Relaxed point defects in ZnMgGa2Al2Te2Se6 (Cmm2)

Each is one defect in a periodic cell, named by the atoms that it adds and removes. Nearby atoms may have rearranged, and its site needn't be the most stable one. Unless it was free, the lattice is the bulk crystal's, which may come from another functional.

Al in place of one Te atom (Al9Ga8Mg4Se24Te7Zn4, charge -3), relaxed in r2SCAN+rVV10:
56
Lattice="7.8382 -7.9446 0 -7.8382 -7.9446 0 0 0 -11.6076" pbc="T T T"
Zn 3.923 -11.897 -11.465
Zn -7.256 -8.025 -11.474
Zn -0.242 -7.909 -11.466
Zn 3.92 -4.062 -11.478
Te -1.651 -11.995 -10.277
Te 5.969 -8.009 -10.188
Te 2.013 -7.949 -10.083
Te 1.78 -11.878 -10.049
Te -2.491 -7.967 -10.025
Te -1.742 -4.02 -10.04
Te 1.819 -3.849 -9.972
Al -5.334 -7.993 -9.913
Ga -1.803 -13.923 -8.578
Ga -5.65 -6.046 -8.471
Ga 2.004 -5.911 -8.477
Ga 1.849 -9.917 -8.364
Ga -1.98 -6 -8.371
Ga -1.911 -1.965 -8.428
Ga -2.557 -10.251 -8.262
Ga -5.539 -9.748 -8.167
Se 4.035 -5.812 -7.094
Se 0.095 -14.039 -7.037
Se 3.917 -9.994 -7.012
Se -0.136 -9.818 -7.043
Se 0.058 -6.151 -6.996
Se -0.03 -1.84 -6.955
Se -3.791 -5.647 -6.816
Se -4.318 -10.198 -6.101
Mg -0.019 -11.904 -5.656
Mg 3.923 -7.885 -5.606
Mg -0.029 -3.98 -5.633
Mg -3.954 -7.833 -5.513
Se -2.067 -11.96 -4.055
Se 2.032 -11.875 -4.076
Se 1.815 -7.977 -4.096
Se 5.977 -7.918 -4.071
Se -6.055 -7.832 -4.071
Se -2.1 -3.961 -4.075
Se -1.851 -7.905 -4.03
Se 1.979 -4.134 -4.044
Al -5.845 -9.945 -2.887
Al 1.883 -13.843 -2.675
Al -1.976 -9.94 -2.715
Al 1.958 -9.921 -2.687
Al -2 -5.93 -2.661
Al -1.924 -1.969 -2.699
Al 1.88 -6.046 -2.637
Al 5.875 -5.976 -2.627
Se -3.955 -9.929 -1.353
Se 0.078 -2.053 -1.376
Se -0.029 -9.956 -1.267
Se 3.94 -9.859 -1.286
Se 3.87 -6.102 -1.266
Se -3.973 -5.994 -1.273
Se -0.005 -13.862 -1.221
Se -0.067 -5.883 -1.214

Al in place of one Te atom (Al9Ga8Mg4Se24Te7Zn4, charge +2, atomic moments summing to 0.5 μB), loosely relaxed in r2SCAN+rVV10:
56
Lattice="7.8382 -7.9446 0 -7.8382 -7.9446 0 0 0 -11.6076" pbc="T T T"
Zn -7.339 -7.946 -11.48
Zn -0.011 -7.95 -11.539
Zn 3.863 -11.873 -11.405
Al -4.709 -7.95 -11.377
Zn 3.863 -4.019 -11.403
Te 6.004 -7.951 -10.148
Te 1.713 -12.163 -10.004
Te -1.78 -11.909 -10.047
Te 2.123 -7.951 -10.025
Te -2.316 -7.949 -10.018
Te -1.781 -3.993 -10.047
Te 1.711 -3.737 -10.003
Ga 1.93 -10.033 -8.402
Ga 5.898 -9.897 -8.424
Ga 5.897 -6.005 -8.424
Ga 1.93 -5.868 -8.403
Ga -2.042 -10.014 -8.326
Ga -5.888 -9.624 -8.31
Ga -5.888 -6.271 -8.307
Ga -2.041 -5.885 -8.324
Se 3.929 -10.09 -6.992
Se -0.043 -9.772 -6.958
Se -0.041 -6.128 -6.957
Se 3.929 -5.811 -6.992
Se -0.053 -14.115 -6.894
Se -3.971 -10.068 -6.872
Se -3.971 -5.831 -6.871
Se -0.053 -1.784 -6.895
Mg 3.889 -7.95 -5.56
Mg -0.045 -11.918 -5.548
Mg -0.045 -3.981 -5.549
Mg -3.897 -7.951 -5.444
Se 2.066 -11.895 -4.078
Se -6.061 -7.95 -4.079
Se 2.066 -4.006 -4.078
Se -2.135 -11.915 -4.011
Se -1.803 -7.95 -4.001
Se 1.808 -7.951 -4.038
Se 5.946 -7.951 -4.007
Se -2.135 -3.985 -4.011
Al 1.829 -13.879 -2.746
Al -1.894 -9.935 -2.656
Al 1.946 -9.932 -2.652
Al -1.894 -5.965 -2.656
Al 1.946 -5.969 -2.651
Al 1.828 -2.022 -2.746
Al 5.832 -9.923 -2.617
Al 5.831 -5.978 -2.618
Se -3.997 -9.886 -1.282
Se -3.997 -6.011 -1.279
Se -0.008 -13.826 -1.233
Se -0.004 -10.046 -1.183
Se 3.872 -9.861 -1.194
Se 3.872 -6.033 -1.191
Se -0.004 -5.854 -1.184
Se -0.008 -2.07 -1.23

Al in place of one Te atom (Al9Ga8Mg4Se24Te7Zn4, charge +4, atomic moments summing to 0.4 μB), loosely relaxed in r2SCAN+rVV10:
56
Lattice="7.8382 -7.9446 0 -7.8382 -7.9446 0 0 0 -11.6076" pbc="T T T"
Zn -0.008 -7.943 -11.606
Al -4.387 -7.942 -11.473
Zn 3.915 -11.819 -11.411
Zn 3.914 -4.07 -11.41
Te 1.708 -12.001 -10.068
Te 2.112 -7.941 -10.063
Te 1.707 -3.884 -10.069
Te -1.75 -11.917 -10.046
Te -2.197 -7.942 -9.979
Te 5.824 -7.942 -10.015
Te -1.75 -3.969 -10.047
Ga -1.959 -13.887 -8.365
Ga 1.949 -9.922 -8.388
Ga 1.948 -5.962 -8.387
Ga -1.959 -1.998 -8.365
Ga -1.967 -10.029 -8.334
Ga -1.968 -5.856 -8.333
Ga 1.976 -13.466 -8.019
Ga 1.977 -2.42 -8.019
Se 0.004 -14.071 -6.862
Se 3.91 -10.099 -6.945
Se -0.014 -9.751 -6.938
Se -0.015 -6.134 -6.937
Se 3.91 -5.786 -6.945
Se 0.004 -1.814 -6.862
Se -3.859 -10.086 -6.82
Se -3.86 -5.798 -6.821
Mg -0.08 -11.871 -5.473
Mg 3.875 -7.942 -5.534
Mg -0.08 -4.014 -5.472
Mg -3.962 -7.942 -5.429
Se 2.06 -11.893 -4.069
Se -6.106 -7.943 -4.069
Se 1.784 -7.942 -4.051
Se 2.06 -3.992 -4.068
Se -2.182 -11.893 -4.02
Se -1.827 -7.943 -4.032
Se 5.965 -7.942 -4.035
Se -2.182 -3.992 -4.019
Al 1.824 -13.874 -2.75
Al -1.885 -9.918 -2.677
Al 1.949 -9.914 -2.661
Al 5.806 -9.926 -2.662
Al -1.884 -5.967 -2.678
Al 1.948 -5.971 -2.661
Al 5.806 -5.958 -2.662
Al 1.824 -2.011 -2.75
Se -3.988 -9.921 -1.289
Se -3.988 -5.966 -1.291
Se -0.034 -13.753 -1.24
Se -0.003 -10.051 -1.198
Se 3.883 -9.827 -1.208
Se 3.883 -6.06 -1.209
Se -0.003 -5.835 -1.197
Se -0.034 -2.13 -1.239
Zn 7.72 -7.941 -0.158

Ga in place of one Zn atom (Al16Ga17Mg8Se48Te16Zn7, charge +1), relaxed in r2SCAN+rVV10:
112
Lattice="15.6764 0 0 0 -15.8891 0 7.8382 -7.9446 -11.6076" pbc="T T T"
Zn 11.762 -19.857 -11.518
Zn 19.582 -19.854 -11.515
Zn 7.836 -15.891 -11.503
Zn 15.676 -15.89 -11.52
Zn 11.763 -11.923 -11.518
Zn 19.584 -11.924 -11.516
Ga 7.837 -7.945 -11.47
Zn 15.676 -7.946 -11.539
Te 9.597 -19.85 -10.071
Te 17.432 -19.864 -10.056
Te 21.733 -19.851 -10.052
Te 13.523 -15.894 -10.057
Te 21.355 -15.893 -10.053
Te 9.597 -11.934 -10.072
Te 17.434 -11.922 -10.057
Te 21.737 -11.936 -10.056
Te 10.044 -7.946 -10.082
Te 21.293 -7.95 -10.098
Te 13.898 -19.863 -10.043
Te 9.982 -15.893 -10.04
Te 17.817 -15.892 -10.044
Te 13.899 -11.921 -10.042
Te 13.534 -7.949 -10.042
Te 17.806 -7.949 -10.026
Ga 5.884 -17.867 -8.381
Ga 9.799 -17.877 -8.382
Ga 13.722 -17.872 -8.388
Ga 17.638 -17.88 -8.39
Ga 5.883 -13.917 -8.382
Ga 9.801 -13.907 -8.384
Ga 13.72 -13.913 -8.388
Ga 17.641 -13.905 -8.389
Ga 5.88 -9.965 -8.399
Ga 9.809 -9.974 -8.4
Ga 13.729 -9.941 -8.384
Ga 17.634 -9.95 -8.384
Ga 13.727 -5.955 -8.385
Ga 5.875 -5.934 -8.397
Ga 9.809 -5.921 -8.397
Ga 17.634 -5.947 -8.384
Se 7.846 -9.75 -6.968
Se 7.844 -6.122 -6.97
Se 11.762 -18.035 -6.937
Se 19.6 -18.036 -6.937
Se 7.843 -17.703 -6.929
Se 15.682 -17.693 -6.933
Se 7.844 -14.055 -6.934
Se 15.683 -14.068 -6.938
Se 11.762 -13.723 -6.934
Se 19.602 -13.723 -6.932
Se 11.756 -10.081 -6.944
Se 19.611 -10.081 -6.946
Se 15.683 -9.767 -6.922
Se 15.682 -6.107 -6.926
Se 11.757 -5.793 -6.94
Se 19.608 -5.791 -6.939
Mg 3.927 -15.881 -5.563
Mg 11.747 -15.881 -5.563
Mg 7.837 -11.903 -5.556
Mg 15.676 -11.927 -5.551
Mg 7.836 -3.972 -5.556
Mg 15.676 -3.949 -5.553
Mg 3.926 -7.939 -5.543
Mg 11.75 -7.939 -5.542
Se 6.001 -15.892 -4.059
Se 9.667 -15.892 -4.067
Se 17.516 -15.892 -4.054
Se 5.751 -11.918 -4.066
Se 9.917 -11.918 -4.057
Se 6.004 -7.949 -4.053
Se 9.668 -7.948 -4.06
Se 17.515 -7.948 -4.057
Se 5.751 -3.978 -4.066
Se 9.916 -3.977 -4.057
Se 13.828 -15.892 -4.045
Se 13.602 -11.933 -4.039
Se 17.745 -11.933 -4.03
Se 13.832 -7.949 -4.048
Se 13.603 -3.963 -4.04
Se 17.744 -3.963 -4.031
Al 2.002 -13.918 -2.663
Al 5.891 -13.903 -2.679
Al 9.787 -13.906 -2.679
Al 13.676 -13.915 -2.663
Al 1.966 -9.928 -2.659
Al 5.883 -9.935 -2.669
Al 9.797 -9.931 -2.669
Al 13.714 -9.932 -2.658
Al 1.963 -5.966 -2.659
Al 5.886 -5.959 -2.67
Al 9.794 -5.962 -2.669
Al 13.716 -5.962 -2.659
Al 2.005 -1.975 -2.664
Al 5.888 -1.99 -2.68
Al 9.79 -1.986 -2.68
Al 13.674 -1.978 -2.663
Se 7.84 -2.079 -1.253
Se 3.942 -13.999 -1.238
Se 11.738 -13.995 -1.238
Se 7.84 -13.807 -1.245
Se 15.679 -13.831 -1.217
Se 7.841 -10.024 -1.249
Se 15.679 -10.021 -1.243
Se 3.926 -9.837 -1.242
Se 11.756 -9.836 -1.241
Se 3.927 -6.049 -1.248
Se 11.756 -6.05 -1.248
Se 7.841 -5.863 -1.243
Se 15.679 -5.867 -1.237
Se 15.679 -2.056 -1.224
Se 3.942 -1.888 -1.233
Se 11.739 -1.89 -1.234

Ga in place of one Mg atom (Al16Ga17Mg7Se48Te16Zn8, charge +1), relaxed in r2SCAN+rVV10:
112
Lattice="15.6764 0 0 0 -15.8891 0 7.8382 -7.9446 -11.6076" pbc="T T T"
Zn 11.754 -19.861 -11.505
Zn 19.586 -19.86 -11.507
Zn 7.839 -15.908 -11.501
Zn 15.675 -15.893 -11.507
Zn 11.766 -11.918 -11.513
Zn 19.582 -11.917 -11.508
Zn 7.838 -7.93 -11.503
Zn 15.672 -7.94 -11.506
Te 17.431 -19.865 -10.053
Te 13.512 -15.887 -10.061
Te 9.598 -11.922 -10.066
Te 17.428 -11.921 -10.062
Te 13.511 -7.951 -10.058
Te 9.594 -19.866 -10.021
Te 13.898 -19.863 -10.038
Te 21.735 -19.865 -10.011
Te 9.962 -15.922 -9.985
Te 17.826 -15.887 -10.048
Te 21.377 -15.92 -10.004
Te 13.904 -11.918 -10.046
Te 21.738 -11.921 -10.049
Te 17.823 -7.951 -10.045
Te 9.962 -7.921 -9.989
Te 21.374 -7.924 -10.012
Ga 13.73 -17.867 -8.391
Ga 17.627 -17.877 -8.394
Ga 5.877 -13.901 -8.378
Ga 9.808 -13.89 -8.379
Ga 13.724 -13.907 -8.391
Ga 17.637 -13.899 -8.391
Ga 9.807 -9.951 -8.38
Ga 5.877 -9.94 -8.38
Ga 13.725 -9.931 -8.39
Ga 17.633 -9.941 -8.392
Ga 13.728 -5.969 -8.39
Ga 17.628 -5.961 -8.392
Ga 5.839 -17.905 -8.339
Ga 9.842 -17.914 -8.335
Ga 5.832 -5.939 -8.344
Ga 9.844 -5.929 -8.337
Se 11.794 -18.035 -6.899
Se 19.568 -18.035 -6.902
Se 15.681 -17.693 -6.93
Se 7.844 -14.069 -6.932
Se 15.682 -14.058 -6.938
Se 11.769 -13.717 -6.933
Se 19.596 -13.718 -6.933
Se 11.768 -10.099 -6.937
Se 19.594 -10.099 -6.938
Se 7.843 -9.753 -6.931
Se 15.682 -9.756 -6.934
Se 15.681 -6.12 -6.932
Se 11.792 -5.781 -6.895
Se 19.568 -5.782 -6.897
Se 7.841 -17.786 -6.818
Se 7.838 -6.036 -6.832
Mg 15.675 -3.964 -5.557
Mg 3.902 -15.862 -5.55
Mg 11.772 -15.861 -5.548
Mg 7.835 -11.912 -5.542
Mg 15.674 -11.909 -5.549
Mg 3.9 -7.959 -5.55
Mg 11.772 -7.959 -5.548
Ga 7.837 -3.972 -5.535
Se 5.81 -3.974 -4.153
Se 5.999 -15.863 -4.071
Se 9.669 -15.863 -4.077
Se 17.505 -15.884 -4.052
Se 5.748 -11.919 -4.056
Se 5.999 -7.976 -4.074
Se 9.668 -7.974 -4.08
Se 17.504 -7.957 -4.051
Se 9.853 -3.973 -4.138
Se 13.591 -3.976 -4.052
Se 13.84 -15.884 -4.042
Se 9.917 -11.919 -4.047
Se 13.592 -11.92 -4.05
Se 17.75 -11.92 -4.041
Se 13.84 -7.956 -4.041
Se 17.757 -3.976 -4.046
Al 1.954 -13.901 -2.655
Al 5.876 -13.89 -2.655
Al 9.798 -13.892 -2.654
Al 13.722 -13.896 -2.655
Al 1.957 -9.937 -2.655
Al 5.874 -9.946 -2.656
Al 9.801 -9.942 -2.656
Al 13.72 -9.941 -2.654
Al 1.953 -5.97 -2.669
Al 5.901 -6.001 -2.7
Al 9.78 -6.005 -2.696
Al 13.728 -5.967 -2.667
Al 1.956 -1.979 -2.671
Al 13.724 -1.982 -2.668
Al 5.897 -1.946 -2.698
Al 9.782 -1.94 -2.694
Se 3.945 -6.028 -1.286
Se 11.738 -6.027 -1.282
Se 7.841 -5.865 -1.269
Se 7.84 -2.074 -1.273
Se 3.944 -1.912 -1.278
Se 11.739 -1.911 -1.273
Se 3.917 -13.991 -1.236
Se 11.761 -13.99 -1.237
Se 7.838 -13.808 -1.236
Se 15.678 -13.797 -1.222
Se 7.839 -10.019 -1.243
Se 15.678 -10.035 -1.228
Se 3.918 -9.838 -1.23
Se 11.761 -9.837 -1.231
Se 15.68 -5.88 -1.225
Se 15.68 -2.063 -1.234

Al in place of one Mg atom (Al17Ga16Mg7Se48Te16Zn8, charge +1), relaxed in r2SCAN+rVV10:
112
Lattice="15.6764 0 0 0 -15.8891 0 7.8382 -7.9446 -11.6076" pbc="T T T"
Zn 11.754 -19.862 -11.506
Zn 19.586 -19.86 -11.509
Zn 7.839 -15.907 -11.502
Zn 15.674 -15.893 -11.506
Zn 11.766 -11.918 -11.515
Zn 19.582 -11.917 -11.511
Zn 7.838 -7.929 -11.504
Zn 15.672 -7.939 -11.505
Te 17.431 -19.864 -10.054
Te 13.511 -15.886 -10.06
Te 9.597 -11.921 -10.069
Te 17.429 -11.92 -10.064
Te 21.738 -11.921 -10.052
Te 13.509 -7.953 -10.058
Te 9.594 -19.866 -10.021
Te 13.897 -19.863 -10.038
Te 21.735 -19.866 -10.013
Te 9.961 -15.919 -9.986
Te 17.826 -15.886 -10.048
Te 21.379 -15.918 -10.004
Te 13.904 -11.919 -10.048
Te 17.823 -7.952 -10.046
Te 9.96 -7.922 -9.988
Te 21.376 -7.925 -10.011
Ga 13.731 -17.867 -8.391
Ga 17.625 -17.877 -8.394
Ga 5.878 -13.898 -8.378
Ga 9.807 -13.888 -8.379
Ga 13.724 -13.906 -8.39
Ga 17.637 -13.898 -8.391
Ga 9.806 -9.953 -8.38
Ga 5.877 -9.942 -8.379
Ga 13.725 -9.932 -8.389
Ga 17.633 -9.941 -8.392
Ga 13.729 -5.97 -8.391
Ga 17.626 -5.961 -8.393
Ga 5.836 -17.905 -8.341
Ga 9.845 -17.914 -8.336
Ga 5.829 -5.939 -8.345
Ga 9.847 -5.929 -8.337
Se 11.795 -18.035 -6.898
Se 19.566 -18.035 -6.903
Se 15.681 -17.692 -6.929
Se 7.844 -14.067 -6.932
Se 15.682 -14.058 -6.938
Se 11.769 -13.715 -6.932
Se 19.595 -13.716 -6.932
Se 11.768 -10.101 -6.937
Se 19.593 -10.101 -6.938
Se 7.843 -9.754 -6.93
Se 15.682 -9.756 -6.933
Se 15.681 -6.121 -6.932
Se 11.794 -5.781 -6.894
Se 19.566 -5.781 -6.897
Se 7.84 -17.809 -6.819
Se 7.837 -6.012 -6.83
Mg 3.9 -15.861 -5.551
Mg 3.899 -7.961 -5.551
Mg 15.675 -3.964 -5.557
Mg 11.773 -15.86 -5.549
Mg 7.835 -11.911 -5.543
Mg 15.674 -11.909 -5.55
Mg 11.774 -7.96 -5.549
Al 7.834 -3.97 -5.533
Se 5.831 -3.975 -4.155
Se 5.999 -15.862 -4.073
Se 9.668 -15.862 -4.081
Se 17.504 -15.884 -4.052
Se 5.746 -11.92 -4.058
Se 13.593 -11.92 -4.051
Se 5.999 -7.978 -4.076
Se 9.668 -7.976 -4.084
Se 17.504 -7.957 -4.052
Se 9.831 -3.974 -4.145
Se 13.59 -3.975 -4.054
Se 13.841 -15.884 -4.043
Se 9.918 -11.92 -4.05
Se 17.75 -11.921 -4.042
Se 13.841 -7.956 -4.042
Se 17.755 -3.976 -4.046
Al 1.953 -13.901 -2.656
Al 5.876 -13.889 -2.657
Al 9.798 -13.892 -2.657
Al 13.722 -13.896 -2.656
Al 1.957 -9.938 -2.656
Al 5.873 -9.947 -2.658
Al 9.801 -9.943 -2.658
Al 13.72 -9.941 -2.656
Al 1.952 -5.97 -2.67
Al 5.902 -6.004 -2.701
Al 9.778 -6.007 -2.701
Al 13.727 -5.966 -2.669
Al 1.955 -1.979 -2.671
Al 13.724 -1.982 -2.669
Al 5.898 -1.944 -2.699
Al 9.78 -1.939 -2.698
Se 3.946 -6.028 -1.288
Se 11.735 -6.026 -1.287
Se 7.841 -5.866 -1.268
Se 7.84 -2.073 -1.272
Se 3.944 -1.913 -1.28
Se 11.737 -1.912 -1.278
Se 3.916 -13.991 -1.238
Se 11.761 -13.991 -1.239
Se 7.838 -13.809 -1.238
Se 15.677 -13.797 -1.223
Se 7.839 -10.019 -1.245
Se 15.678 -10.035 -1.229
Se 3.917 -9.838 -1.231
Se 11.761 -9.837 -1.233
Se 15.679 -5.879 -1.226
Se 15.679 -2.065 -1.234

Mg in place of one Al atom (Al15Ga16Mg9Se48Te16Zn8, charge -1), relaxed in r2SCAN+rVV10:
112
Lattice="15.6764 0 0 0 -15.8891 0 7.8382 -7.9446 -11.6076" pbc="T T T"
Zn 15.634 -15.867 -11.566
Zn 19.628 -11.941 -11.568
Zn 11.752 -19.862 -11.505
Zn 19.597 -19.858 -11.522
Zn 7.829 -15.883 -11.512
Zn 11.756 -11.925 -11.511
Zn 15.671 -7.95 -11.525
Zn 7.836 -7.947 -11.506
Te 17.439 -19.865 -10.06
Te 13.511 -15.907 -10.05
Te 17.782 -15.893 -10.065
Te 21.339 -15.887 -10.069
Te 9.602 -11.916 -10.053
Te 13.911 -11.926 -10.054
Te 17.467 -11.923 -10.083
Te 13.524 -7.952 -10.053
Te 9.597 -19.869 -10.045
Te 13.896 -19.87 -10.034
Te 21.735 -19.859 -10.039
Te 9.971 -15.894 -10.039
Te 21.74 -11.908 -10.04
Te 9.978 -7.943 -10.031
Te 17.811 -7.948 -10.045
Te 21.358 -7.941 -10.048
Ga 5.887 -17.856 -8.397
Ga 9.797 -17.88 -8.381
Ga 13.712 -17.874 -8.382
Ga 17.63 -17.873 -8.4
Ga 5.88 -13.905 -8.403
Ga 9.802 -13.9 -8.391
Ga 13.718 -13.915 -8.401
Ga 17.641 -13.902 -8.412
Ga 17.647 -9.951 -8.403
Ga 5.892 -9.932 -8.384
Ga 9.802 -9.939 -8.379
Ga 13.717 -9.947 -8.396
Ga 5.888 -5.957 -8.379
Ga 9.802 -5.956 -8.367
Ga 13.711 -5.973 -8.379
Ga 17.641 -5.957 -8.39
Se 19.596 -18.026 -6.95
Se 15.685 -14.057 -6.95
Se 11.761 -18.037 -6.932
Se 7.833 -17.681 -6.941
Se 15.68 -17.703 -6.933
Se 7.839 -14.048 -6.945
Se 11.765 -13.739 -6.939
Se 19.597 -13.731 -6.945
Se 11.772 -10.105 -6.945
Se 19.602 -10.086 -6.939
Se 15.687 -9.764 -6.948
Se 7.842 -9.748 -6.928
Se 7.841 -6.08 -6.918
Se 15.683 -6.116 -6.936
Se 11.764 -5.816 -6.913
Se 19.599 -5.786 -6.93
Mg 3.917 -15.881 -5.56
Mg 15.674 -11.911 -5.56
Mg 11.748 -15.887 -5.547
Mg 7.842 -11.903 -5.549
Mg 11.745 -7.982 -5.518
Mg 3.917 -7.941 -5.549
Mg 15.675 -3.965 -5.55
Mg 7.85 -3.919 -5.517
Se 9.639 -8.092 -4.155
Se 5.989 -15.894 -4.051
Se 9.661 -15.851 -4.07
Se 13.835 -15.89 -4.055
Se 17.514 -15.893 -4.057
Se 9.922 -11.959 -4.062
Se 5.751 -11.922 -4.062
Se 13.597 -11.919 -4.06
Se 17.511 -7.95 -4.057
Se 13.611 -3.981 -4.05
Se 17.752 -3.974 -4.05
Se 9.95 -3.831 -4.143
Se 17.748 -11.92 -4.049
Se 5.976 -7.943 -4.04
Se 13.845 -7.944 -4.039
Se 5.745 -3.982 -4.046
Al 1.958 -13.907 -2.666
Al 5.884 -13.903 -2.671
Al 9.796 -13.905 -2.667
Al 13.714 -13.904 -2.671
Al 1.959 -9.929 -2.662
Al 5.885 -9.932 -2.668
Al 9.799 -9.946 -2.719
Al 13.71 -9.926 -2.667
Al 1.958 -5.962 -2.663
Mg 9.795 -5.962 -2.709
Al 1.962 -1.989 -2.663
Al 5.881 -1.999 -2.665
Al 9.799 -1.968 -2.718
Al 13.706 -1.993 -2.671
Al 5.866 -5.964 -2.623
Al 13.733 -5.955 -2.627
Se 7.844 -10.029 -1.26
Se 11.749 -9.851 -1.256
Se 7.849 -2.066 -1.263
Se 15.676 -2.069 -1.25
Se 11.755 -1.884 -1.255
Se 3.921 -13.988 -1.25
Se 11.762 -13.994 -1.247
Se 7.836 -13.809 -1.24
Se 15.677 -13.815 -1.244
Se 15.677 -10.018 -1.246
Se 3.921 -9.845 -1.241
Se 3.887 -6.055 -1.236
Se 11.867 -6.075 -1.195
Se 15.709 -5.859 -1.231
Se 7.731 -5.84 -1.186
Se 3.92 -1.896 -1.238

Zn in place of one Al atom (Al15Ga16Mg8Se48Te16Zn9, charge -1), relaxed in r2SCAN+rVV10:
112
Lattice="15.6764 0 0 0 -15.8891 0 7.8382 -7.9446 -11.6076" pbc="T T T"
Zn 15.644 -15.849 -11.57
Zn 19.613 -11.953 -11.571
Zn 11.752 -19.861 -11.505
Zn 19.594 -19.857 -11.52
Zn 7.827 -15.885 -11.51
Zn 11.755 -11.92 -11.509
Zn 7.837 -7.945 -11.505
Zn 15.67 -7.947 -11.519
Te 17.447 -19.869 -10.052
Te 17.789 -15.897 -10.062
Te 21.347 -15.896 -10.057
Te 17.463 -11.923 -10.073
Te 9.605 -19.871 -10.041
Te 13.894 -19.872 -10.032
Te 21.73 -19.866 -10.04
Te 9.97 -15.901 -10.039
Te 13.521 -15.903 -10.048
Te 9.607 -11.915 -10.045
Te 13.906 -11.921 -10.047
Te 21.73 -11.91 -10.041
Te 13.526 -7.951 -10.05
Te 9.978 -7.945 -10.033
Te 17.813 -7.948 -10.044
Te 21.365 -7.946 -10.042
Ga 5.885 -17.868 -8.391
Ga 9.793 -17.883 -8.378
Ga 13.716 -17.869 -8.389
Ga 17.63 -17.871 -8.4
Ga 5.876 -13.904 -8.404
Ga 9.8 -13.904 -8.392
Ga 13.718 -13.916 -8.401
Ga 17.64 -13.904 -8.413
Ga 17.641 -9.952 -8.402
Ga 5.887 -9.938 -8.385
Ga 9.803 -9.936 -8.377
Ga 13.715 -9.939 -8.39
Ga 5.886 -5.96 -8.379
Ga 9.801 -5.958 -8.368
Ga 13.708 -5.974 -8.378
Ga 17.639 -5.96 -8.389
Se 11.764 -18.034 -6.938
Se 19.592 -18.023 -6.946
Se 7.833 -17.708 -6.931
Se 15.678 -17.713 -6.93
Se 7.835 -14.046 -6.946
Se 15.684 -14.049 -6.948
Se 11.763 -13.74 -6.938
Se 19.594 -13.738 -6.941
Se 11.769 -10.077 -6.937
Se 19.597 -10.073 -6.937
Se 15.684 -9.764 -6.94
Se 7.84 -9.75 -6.927
Se 7.839 -6.093 -6.924
Se 15.681 -6.107 -6.935
Se 11.762 -5.801 -6.916
Se 19.596 -5.79 -6.928
Mg 3.918 -15.883 -5.551
Mg 15.673 -11.91 -5.551
Mg 11.749 -15.888 -5.545
Mg 7.842 -11.903 -5.545
Mg 11.722 -7.952 -5.497
Mg 3.918 -7.936 -5.536
Mg 7.87 -3.951 -5.496
Mg 15.675 -3.967 -5.536
Se 5.997 -15.893 -4.051
Se 9.668 -15.87 -4.061
Se 13.84 -15.894 -4.057
Se 17.509 -15.894 -4.058
Se 5.749 -11.92 -4.063
Se 9.92 -11.942 -4.054
Se 13.591 -11.922 -4.058
Se 17.755 -11.921 -4.051
Se 9.63 -8.01 -4.1
Se 13.847 -7.945 -4.05
Se 17.5 -7.95 -4.06
Se 5.741 -3.979 -4.058
Se 13.6 -3.979 -4.052
Se 17.766 -3.977 -4.053
Se 9.957 -3.915 -4.09
Se 5.989 -7.945 -4.044
Al 1.955 -13.907 -2.67
Al 5.883 -13.902 -2.673
Al 9.794 -13.906 -2.672
Al 13.711 -13.907 -2.673
Al 1.955 -9.928 -2.668
Al 5.883 -9.929 -2.669
Al 9.792 -9.916 -2.711
Al 13.705 -9.923 -2.672
Al 1.956 -5.963 -2.666
Zn 9.798 -5.963 -2.69
Al 1.963 -1.992 -2.668
Al 5.882 -2.001 -2.671
Al 9.801 -2.002 -2.711
Al 13.705 -1.995 -2.67
Al 5.894 -5.957 -2.636
Al 13.703 -5.961 -2.637
Se 3.919 -13.984 -1.255
Se 11.757 -13.99 -1.25
Se 7.838 -10.018 -1.256
Se 15.672 -10.014 -1.252
Se 11.749 -9.849 -1.254
Se 3.901 -6.04 -1.25
Se 7.843 -2.06 -1.261
Se 15.677 -2.065 -1.254
Se 11.755 -1.89 -1.251
Se 7.835 -13.809 -1.243
Se 15.674 -13.816 -1.247
Se 3.915 -9.846 -1.246
Se 11.799 -6.069 -1.234
Se 15.693 -5.87 -1.243
Se 7.796 -5.84 -1.227
Se 3.921 -1.897 -1.244
